Relaxed crystal structures

WNi4 (I4/m), relaxed in PBE:
{"group": "I4/m", "cell": {"a": 5.745, "c": 3.555}, "sites": [["W", "2a", 0, 0, 0], ["Ni", "8h", 0.1995, 0.4002, 0]]}

ReNi (Pmma), relaxed in PBE:
{"group": "Pmma", "cell": {"a": 4.25, "b": 2.629, "c": 4.588}, "sites": [["Re", "2f", 0.25, 0.5, 0.8359], ["Ni", "2e", 0.25, 0, 0.3495]]}

ReNi (P-6m2), relaxed in PBE:
{"group": "P-6m2", "cell": {"a": 2.67, "c": 4.232}, "sites": [["Re", "1a", 0, 0, 0], ["Ni", "1d", "1/3", "2/3", 0.5]]}

NiIr (I41/amd), relaxed in PBE:
{"group": "I4_1/amd", "origin": 1, "cell": {"a": 3.671, "c": 7.542}, "sites": [["Ir", "4a", 0, 0, 0], ["Ni", "4b", 0, 0, 0.5]]}

ReNi2Ir (I-4m2), relaxed in PBE:
{"group": "I-4m2", "cell": {"a": 3.674, "c": 7.541}, "sites": [["Re", "2a", 0, 0, 0], ["Ni", "2b", 0, 0, 0.5], ["Ir", "2c", 0, 0.5, 0.25], ["Ni", "2d", 0, 0.5, 0.75]]}

WNi2Ir (I-4m2), relaxed in PBE:
{"group": "I-4m2", "cell": {"a": 3.716, "c": 7.536}, "sites": [["W", "2a", 0, 0, 0], ["Ni", "2b", 0, 0, 0.5], ["Ir", "2c", 0, 0.5, 0.25], ["Ni", "2d", 0, 0.5, 0.75]]}

ReNi4Ir3 (P-4m2), relaxed in PBE:
{"group": "P-4m2", "cell": {"a": 3.67, "c": 7.55}, "sites": [["Re", "1a", 0, 0, 0], ["Ir", "1c", 0.5, 0.5, 0.5], ["Ir", "2g", 0, 0.5, 0.2453], ["Ni", "1b", 0.5, 0.5, 0], ["Ni", "1d", 0, 0, 0.5], ["Ni", "2g", 0, 0.5, 0.7518]]}

W2Ni3Si (P63/mmc), relaxed in PBE:
{"group": "P6_3/mmc", "cell": {"a": 4.751, "c": 7.546}, "sites": [["W", "4f", "1/3", "2/3", 0.0641], ["Si", "2a", 0, 0, 0], ["Ni", "6h", 0.8307, 0.6614, 0.25]]}

Ta2Ni3Si (P63/mmc), relaxed in PBE:
{"group": "P6_3/mmc", "cell": {"a": 4.858, "c": 7.671}, "sites": [["Ta", "4f", "1/3", "2/3", 0.0571], ["Si", "2a", 0, 0, 0], ["Ni", "6h", 0.831, 0.662, 0.25]]}

W2Ni3Be (P63/mmc), relaxed in PBE:
{"group": "P6_3/mmc", "cell": {"a": 4.714, "c": 7.352}, "sites": [["W", "4f", "1/3", "2/3", 0.0625], ["Be", "2a", 0, 0, 0], ["Ni", "6h", 0.8326, 0.6652, 0.25]]}

W2Ni3Si (R-3m), relaxed in PBE:
{"group": "R-3m", "cell": {"a": 4.752, "c": 11.31}, "sites": [["W", "6c", 0, 0, 0.375], ["Si", "3a", 0, 0, 0], ["Ni", "9d", 0.5, 0, 0.5]]}
